Relaxed structures: Cmcm ZrSi2(021) on C2/m CoGe(110)

2 cells of ZrSi2(021) on 2 of CoGe(110), with [100] along [1-12]; the film is strained by −1.3% and −3.0% in the plane and +1.5% along its normal. The learned potential PET-MAD placed the film on the substrate, for up to three pairs of terminations. DFT then relaxed up to 6 Å on each side of the interface, with the rest of the substrate held and the rest of the film rigid, and the same atoms of each slab alone.

The interface (32 Co, 32 Ge, 32 Si and 16 Zr atoms), relaxed in r2SCAN+rVV10:
112
Lattice="3.9005 5.9905 0 -5.8217 5.9905 0 0 0 40.32" pbc="T T F"
Ge 0.254 2.849 6.915
Ge -0.707 8.839 6.915
Ge -3.573 6.919 7.465
Ge 1.288 6.919 7.465
Co -4.539 4.777 8.31
Co 0.322 4.777 8.31
Ge -2.125 4.607 8.464
Ge 2.736 4.607 8.464
Co -0.975 2.554 8.874
Co 1.503 2.612 8.935
Co -1.936 8.544 8.874
Co 0.542 8.603 8.935
Ge 0.287 0.626 9.629
Ge -0.674 6.616 9.629
Co -3.094 6.475 9.751
Co 1.768 6.475 9.751
Ge 0.25 3.845 10.472
Ge -0.711 9.835 10.472
Ge -2.18 2.434 10.966
Ge -3.141 8.424 10.966
Co -4.625 5.82 11.786
Co 0.236 5.82 11.786
Ge -2.197 5.694 11.869
Ge 2.664 5.694 11.869
Co -3.391 3.7 12.489
Co -0.961 3.7 12.489
Co 1.47 3.7 12.489
Co -1.921 9.691 12.489
Ge 0.273 1.709 13.136
Ge -0.687 7.699 13.136
Co -3.128 7.562 13.181
Co 1.733 7.562 13.181
Ge -4.588 5.03 14.004
Ge 0.273 5.03 14.004
Ge -2.194 3.515 14.496
Ge -3.155 9.506 14.496
Ge 2.673 6.832 15.305
Co 0.21 6.962 15.301
Ge -2.214 6.82 15.378
Co -4.601 6.973 15.387
Co -3.386 4.805 16.021
Co 1.476 4.877 15.993
Co -1.931 10.837 15.97
Co -0.982 4.848 16.094
Ge 0.265 2.878 16.539
Ge -0.698 8.831 16.581
Co -2.193 2.646 16.669
Co -3.087 8.758 16.712
Ge 0.378 6.237 17.538
Ge -4.607 5.969 17.598
Ge 2.68 4.81 17.999
Ge -2.365 4.505 18.152
Co 1.102 2.014 18.552
Ge -2.218 7.862 18.715
Ge -1.276 1.842 18.804
Co 0.318 8.224 18.85
Co -0.951 5.953 19.437
Ge 0.133 3.878 19.623
Co 0.038 0.08 19.69
Co -3.395 6.014 19.741
Co 1.446 5.996 19.81
Co -3.329 9.556 19.931
Ge -0.779 9.875 20.238
Co -2.14 3.918 20.577
Si -4.529 7.816 20.848
Si 0.02 7.5 20.932
Si 2.965 5.076 21.336
Si -1.852 6.008 21.517
Zr -1.402 1.567 22.128
Zr 0.503 4.535 22.219
Zr -4.32 5.596 22.481
Zr -2.302 8.584 22.482
Si -2.063 4.05 23.083
Si 0.897 2.166 23.327
Si -0.054 7.061 23.268
Si 2.735 5.245 23.574
Si -3.194 7.001 24.464
Si -1.225 9.985 24.458
Si -0.384 5.077 24.788
Si 1.613 8.136 24.763
Zr -0.041 0.661 25.499
Zr 1.883 3.614 25.495
Zr -2.922 4.682 25.78
Zr -0.957 7.663 25.773
Si -0.668 3.185 26.475
Si 1.282 6.181 26.475
Si -3.649 7.302 26.807
Si -1.699 10.297 26.807
Si -1.85 6.111 27.787
Si 0.101 9.106 27.787
Si -0.96 1.244 28.119
Si 0.99 4.239 28.119
Zr -4.543 5.75 28.803
Zr -2.592 8.745 28.803
Zr -1.566 3.785 29.073
Zr 0.384 6.78 29.073
Si 0.661 2.307 29.756
Si 2.612 5.302 29.756
Si -2.357 6.451 30.174
Si -0.407 9.447 30.174
Si -0.539 5.245 31.115
Si 1.411 8.24 31.115
Si -5.391 6.315 31.474
Si -3.441 9.31 31.474
Zr -3.14 4.824 32.215
Zr -1.19 7.82 32.215
Zr -0.203 2.882 32.362
Zr 1.747 5.877 32.362
Si -3.857 7.442 33.003
Si -1.906 10.438 33.003
Si -0.696 5.347 33.46
Si 1.254 8.342 33.46

The slab of C2/m CoGe(110) alone (32 Co and 32 Ge atoms), relaxed in r2SCAN+rVV10:
64
Lattice="3.9005 5.9905 0 -5.8217 5.9905 0 0 0 26.88" pbc="T T F"
Ge 0.254 2.849 6.834
Ge -0.707 8.839 6.834
Ge -3.573 6.919 7.385
Ge 1.288 6.919 7.385
Co -4.539 4.777 8.229
Co 0.322 4.777 8.229
Ge -2.125 4.607 8.383
Ge 2.736 4.607 8.383
Co -0.975 2.554 8.793
Co -1.936 8.544 8.793
Co 1.503 2.612 8.854
Co 0.542 8.603 8.854
Ge 0.287 0.626 9.548
Ge -0.674 6.616 9.548
Co -3.094 6.475 9.67
Co 1.768 6.475 9.67
Ge 0.25 3.845 10.391
Ge -0.711 9.835 10.391
Ge -2.18 2.434 10.885
Ge -3.141 8.424 10.885
Co -4.625 5.82 11.705
Co 0.236 5.82 11.705
Ge -2.197 5.694 11.789
Ge 2.664 5.694 11.789
Co -3.391 3.7 12.408
Co -0.961 3.7 12.408
Co 1.47 3.7 12.408
Co -1.921 9.691 12.408
Ge 0.273 1.709 13.056
Co -3.128 7.562 13.1
Co 1.733 7.562 13.1
Ge -0.687 7.699 13.056
Ge -4.588 5.03 13.923
Ge 0.273 5.03 13.923
Ge -2.194 3.515 14.416
Ge -3.155 9.506 14.416
Co -4.609 6.989 15.247
Co 0.252 6.989 15.247
Ge -2.192 6.85 15.269
Ge 2.669 6.85 15.269
Co -3.397 4.844 15.929
Co 1.464 4.844 15.929
Co -0.958 4.859 15.919
Co -1.919 10.849 15.919
Co -2.161 2.722 16.639
Ge 0.261 2.861 16.633
Co -3.121 8.713 16.639
Ge -0.699 8.851 16.632
Ge -4.567 6.218 17.457
Ge 0.295 6.219 17.457
Ge -2.18 4.759 17.901
Ge 2.681 4.76 17.901
Co 1.219 2.197 18.797
Co 0.26 8.188 18.797
Ge -1.197 1.978 18.992
Ge -2.158 7.969 18.988
Co -5.799 5.995 19.393
Co -3.397 6.03 19.427
Co -0.938 5.996 19.392
Co 1.464 6.03 19.428
Co -2.199 3.902 19.961
Co -3.16 9.892 19.96
Ge 0.261 4.089 20.066
Ge -0.699 10.079 20.065

The strained slab of Cmcm ZrSi2(021) alone (32 Si and 16 Zr atoms), relaxed in r2SCAN+rVV10:
48
Lattice="3.9005 5.9905 0 -5.8217 5.9905 0 0 0 25.6" pbc="T T F"
Si 1.004 2.079 6.643
Si 2.955 5.074 6.643
Si -1.674 5.97 7.047
Si 0.276 8.966 7.047
Zr -1.438 1.543 7.73
Zr 0.512 4.538 7.73
Zr -4.334 5.623 7.91
Zr -2.384 8.618 7.91
Si -2.084 4.115 8.6
Si -0.134 7.11 8.6
Si 0.868 2.17 8.971
Si 2.818 5.165 8.971
Si -3.154 6.974 9.918
Si -1.204 9.97 9.918
Si -0.373 5.133 10.323
Si 1.577 8.128 10.323
Zr -0.071 0.648 10.997
Zr 1.88 3.643 10.997
Zr -2.931 4.686 11.297
Zr -0.981 7.681 11.297
Si -0.687 3.201 11.979
Si 1.263 6.196 11.979
Si -3.668 7.318 12.312
Si -1.718 10.313 12.312
Si -1.869 6.127 13.291
Si 0.081 9.122 13.291
Si -0.979 1.26 13.624
Si 0.971 4.255 13.624
Zr -4.562 5.765 14.307
Zr -2.611 8.761 14.307
Zr -1.585 3.8 14.577
Zr 0.365 6.796 14.577
Si 0.642 2.322 15.261
Si 2.592 5.317 15.261
Si -2.377 6.467 15.679
Si -0.427 9.462 15.679
Si -0.558 5.261 16.62
Si 1.392 8.256 16.62
Si -5.41 6.33 16.979
Si -3.46 9.326 16.979
Zr -3.159 4.84 17.72
Zr -1.209 7.835 17.72
Zr -0.223 2.898 17.867
Zr 1.728 5.893 17.867
Si -3.876 7.458 18.507
Si -1.925 10.453 18.507
Si -0.715 5.363 18.965
Si 1.235 8.358 18.965

The interface (32 Co, 32 Ge, 32 Si and 16 Zr atoms), relaxed in r2SCAN+rVV10:
112
Lattice="3.9005 5.9905 0 -5.8217 5.9905 0 0 0 40.32" pbc="T T F"
Ge -3.796 6.854 6.905
Ge 1.065 6.854 6.905
Ge -2.13 4.572 7.777
Ge 2.731 4.572 7.777
Co -4.58 4.76 7.765
Co 0.281 4.76 7.765
Co -0.962 2.598 8.324
Co 1.481 2.63 8.267
Co -1.922 8.588 8.324
Co 0.521 8.621 8.267
Ge 0.249 0.649 9.003
Ge -0.712 6.639 9.003
Co -3.108 6.446 9.133
Co 1.753 6.446 9.133
Ge 0.253 3.847 9.868
Ge -0.707 9.837 9.868
Ge -2.193 2.448 10.296
Ge -3.154 8.439 10.296
Ge -2.197 5.693 11.241
Ge 2.664 5.693 11.241
Co -4.628 5.829 11.158
Co 0.234 5.829 11.158
Co -3.398 3.696 11.857
Co -0.967 3.706 11.875
Co 1.464 3.696 11.857
Co -1.927 9.697 11.875
Ge 0.273 1.709 12.494
Co -3.128 7.562 12.539
Co 1.733 7.562 12.539
Ge -0.687 7.699 12.494
Ge -4.588 5.03 13.362
Ge 0.273 5.03 13.362
Ge -2.194 3.515 13.854
Ge -3.155 9.506 13.854
Ge -2.194 6.837 14.722
Ge 2.667 6.837 14.722
Co -4.615 6.974 14.677
Co 0.246 6.974 14.677
Co 1.47 4.852 15.349
Co -3.398 4.834 15.381
Co -0.974 4.852 15.374
Co -1.919 10.849 15.44
Ge 0.268 2.861 15.927
Co -3.15 8.629 16.033
Ge -0.704 8.848 16.027
Co -2.17 2.757 16.06
Ge -4.386 6.304 16.877
Ge 0.198 6.073 16.954
Ge 2.534 4.515 17.378
Ge -2.131 4.724 17.433
Ge -1.276 1.922 18.049
Co 0.183 8.042 18.105
Co 1.249 2.302 18.224
Ge -2.184 7.966 18.404
Co 3.858 5.988 18.595
Co 1.426 5.854 18.951
Co -3.313 5.963 18.987
Ge -0.745 9.978 19.354
Co -0.934 6.183 19.474
Co -2.281 3.728 19.591
Ge 0.044 4.005 19.582
Co -3.034 9.972 19.666
Ge -4.787 7.155 20.192
Ge 0.873 7.632 20.302
Si 3.054 5.89 20.831
Si 1.577 3.116 21.302
Si -1.583 7.009 21.491
Si -3.32 4.223 21.598
Zr -1.131 2.63 22.216
Zr 0.744 5.616 22.198
Zr -2.014 9.671 22.516
Zr -4.029 6.695 22.675
Si 0.164 8.187 23.143
Si -1.758 5.21 23.209
Si 3.04 6.257 23.413
Si 1.083 3.324 23.58
Si -4.923 5.104 24.557
Si -2.904 8.137 24.554
Si -2.032 3.2 24.841
Si -0.074 6.233 24.861
Zr 0.2 1.729 25.568
Zr 2.163 4.749 25.568
Zr -2.648 5.777 25.818
Zr -0.687 8.774 25.845
Si -0.404 4.291 26.543
Si 1.546 7.286 26.543
Si -3.385 8.407 26.875
Si -1.435 11.402 26.875
Si -3.536 4.221 27.855
Si -1.586 7.216 27.855
Si -0.696 2.349 28.187
Si 1.255 5.345 28.187
Zr -4.278 6.855 28.87
Zr -2.328 9.85 28.87
Zr -1.302 4.89 29.141
Zr 0.648 7.885 29.141
Si 0.925 3.412 29.824
Si 2.876 6.407 29.824
Si -4.044 4.561 30.242
Si -2.093 7.557 30.242
Si -2.225 3.355 31.183
Si -0.275 6.35 31.183
Si 0.695 1.429 31.542
Si 2.645 4.425 31.542
Zr -2.876 5.93 32.283
Zr -0.926 8.925 32.283
Zr 0.061 3.987 32.43
Zr 2.011 6.982 32.43
Si -3.592 8.548 33.071
Si -1.642 11.543 33.071
Si -2.382 3.457 33.528
Si -0.432 6.452 33.528

The slab of C2/m CoGe(110) alone (32 Co and 32 Ge atoms), relaxed in r2SCAN+rVV10:
64
Lattice="3.9005 5.9905 0 -5.8217 5.9905 0 0 0 26.88" pbc="T T F"
Ge -3.796 6.854 6.733
Ge 1.065 6.854 6.733
Ge -2.13 4.572 7.604
Ge 2.731 4.572 7.604
Co -4.58 4.76 7.592
Co 0.281 4.76 7.592
Co 1.481 2.63 8.094
Co 0.521 8.621 8.094
Co -0.962 2.598 8.152
Co -1.922 8.588 8.152
Ge 0.249 0.649 8.831
Ge -0.712 6.639 8.831
Co -3.108 6.446 8.961
Co 1.753 6.446 8.961
Ge 0.253 3.847 9.695
Ge -0.707 9.837 9.695
Ge -2.193 2.448 10.123
Ge -3.154 8.439 10.123
Co -4.628 5.829 10.985
Co 0.234 5.829 10.985
Ge -2.197 5.693 11.068
Ge 2.664 5.693 11.068
Co -3.398 3.696 11.685
Co -0.967 3.706 11.702
Co 1.464 3.696 11.685
Co -1.927 9.697 11.702
Ge 0.273 1.709 12.322
Ge -0.687 7.699 12.322
Co -3.128 7.562 12.366
Co 1.733 7.562 12.366
Ge -4.588 5.03 13.189
Ge 0.273 5.03 13.189
Ge -2.194 3.515 13.682
Ge -3.155 9.506 13.682
Ge -2.194 6.837 14.549
Ge 2.667 6.837 14.549
Co -4.615 6.974 14.505
Co 0.246 6.974 14.505
Co -3.39 4.842 15.193
Co -0.961 4.842 15.181
Co 1.471 4.842 15.194
Co -1.922 10.833 15.181
Ge 0.275 2.854 15.816
Ge -0.686 8.844 15.819
Co -2.154 2.723 15.903
Co -3.113 8.714 15.903
Ge -4.606 6.102 16.755
Ge 0.257 6.105 16.754
Ge -2.182 4.716 17.185
Ge 2.679 4.716 17.187
Co 1.157 2.079 17.948
Ge -1.233 1.897 18.036
Ge -2.195 7.886 18.041
Co 0.193 8.07 17.956
Co -0.983 5.944 18.741
Co -1.942 11.937 18.746
Co -3.438 5.915 18.784
Co 1.423 5.917 18.785
Co -2.207 3.789 19.276
Ge 0.204 3.959 19.297
Co -3.17 9.779 19.277
Ge -0.756 9.949 19.297
Ge -3.833 7.699 20.171
Ge 1.051 7.699 20.175
